Relaxed structures: In0.75Al0.1875Ga0.0625As0.9375Sb0.0625/Al0.5Ga0.5Sb on GaSb(001)

Each layer is strained to the substrate's lattice, and an alloy is one quasirandom cell.

Bulk In0.75Al0.1875Ga0.0625As0.9375Sb0.0625, strained in its (001) plane (3 Al, 15 As, 1 Ga, 12 In and 1 Sb atoms), relaxed in r2SCAN+rVV10:
32
Lattice="8.6394 0 0 0 8.6394 0 0 0 11.791" pbc="T T T"
In 4.381 0.035 0.681
In 8.582 0.019 0.716
In 4.379 4.287 0.68
In 8.579 4.299 0.711
As 2.169 0.025 2.149
As 2.173 4.304 2.125
As 6.474 0.126 2.305
As 6.463 4.204 2.284
In 2.228 6.472 3.618
In 6.413 6.475 3.637
In 2.141 2.18 3.706
Al 6.483 2.181 3.723
As 4.422 2.16 5.1
As 8.522 2.264 5.181
As 4.324 6.481 5.192
Sb 8.635 6.394 5.267
In 4.381 0.024 6.663
In 8.582 0.115 6.73
Al 8.586 4.206 6.739
In 4.375 4.294 6.662
As 2.076 4.284 8.019
As 2.177 0.017 8.105
As 6.562 4.294 8.218
As 6.466 0.008 8.304
In 2.158 2.174 9.577
Al 6.487 2.168 9.579
In 2.142 6.452 9.552
Ga 6.501 6.457 9.575
As 4.427 2.171 10.929
As 8.537 2.157 10.964
As 4.429 6.468 10.966
As 8.533 6.478 11

A superlattice of the two layers (16 Al, 22 As, 13 Ga, 19 In and 26 Sb atoms), relaxed in r2SCAN:
96
Lattice="8.6394 0 0 0 8.6394 0 0 0 36.1877" pbc="T T T"
In 8.618 0.033 0.748
In 4.345 0.063 0.75
In 4.343 4.27 0.705
In 8.616 4.3 0.734
As 2.161 0.038 2.233
As 2.175 4.304 2.191
As 6.484 0.143 2.308
As 6.465 4.198 2.267
In 6.418 6.476 3.631
Al 6.488 2.191 3.736
In 2.228 6.475 3.672
In 2.141 2.191 3.769
As 4.437 2.163 5.125
As 8.513 2.27 5.208
As 4.343 6.485 5.208
Sb 8.622 6.39 5.287
In 4.391 0.026 6.684
In 8.576 0.113 6.74
In 4.385 4.3 6.678
Al 8.581 4.206 6.76
As 2.077 4.288 8.022
As 2.175 0.02 8.11
As 6.566 4.297 8.231
As 6.472 0.01 8.321
In 2.154 2.178 9.579
Al 6.493 2.172 9.583
In 2.138 6.453 9.554
Ga 6.505 6.455 9.585
As 4.43 2.181 10.914
As 8.536 2.16 10.971
As 4.429 6.456 10.955
As 8.532 6.473 11.008
In 4.387 0.033 12.427
In 8.576 0.017 12.504
In 4.386 4.284 12.469
In 8.573 4.297 12.513
As 2.189 0.017 13.886
As 2.18 4.298 13.903
As 6.45 0.115 14.074
As 6.457 4.203 14.093
In 2.173 2.155 15.447
In 2.252 6.481 15.366
In 6.393 6.483 15.436
Al 6.46 2.157 15.499
As 4.405 2.155 16.917
As 8.547 2.157 16.896
Sb 0.021 6.476 17.007
As 4.304 6.48 17.005
Ga 4.332 0.019 18.284
Al 8.623 0.135 18.337
Ga 8.624 4.19 18.345
Ga 4.331 4.296 18.276
Sb 2.18 0.044 19.827
Sb 2.175 4.273 19.818
Sb 6.456 0.014 19.861
Sb 6.46 4.299 19.851
Al 2.158 6.475 21.317
Al 2.192 2.161 21.412
Al 6.446 2.159 21.415
Ga 6.471 6.471 21.355
Sb -0.001 2.158 22.915
Sb 4.315 6.467 22.89
Sb 8.636 6.48 22.878
Sb 4.318 2.164 22.98
Al 8.636 4.33 24.441
Al 8.635 8.628 24.448
Ga 4.321 4.339 24.466
Al 4.321 8.613 24.47
Sb 2.163 4.331 25.982
Sb 6.474 4.325 25.99
Sb 2.153 8.622 25.997
Sb 6.483 8.633 26.006
Al 2.16 2.164 27.522
Ga 6.471 2.167 27.526
Ga 2.161 6.469 27.524
Ga 6.476 6.471 27.526
Sb -0.001 6.468 29.036
Sb 4.318 6.478 29.047
Sb 4.324 2.163 29.066
Sb 8.629 2.174 29.056
Ga 4.321 4.332 30.585
Ga 8.637 4.335 30.582
Ga 4.322 8.631 30.578
Al 8.638 8.628 30.572
Sb 2.159 4.341 32.112
Sb 6.48 4.341 32.112
Sb 2.164 8.622 32.108
Sb 6.475 8.623 32.107
Al 2.153 2.159 33.621
Al 6.487 2.159 33.627
Al 2.166 6.486 33.697
Ga 6.471 6.485 33.664
Sb 0.003 2.161 35.149
Sb 4.319 2.155 35.116
Sb 4.344 6.496 35.223
Sb 8.614 6.49 35.203
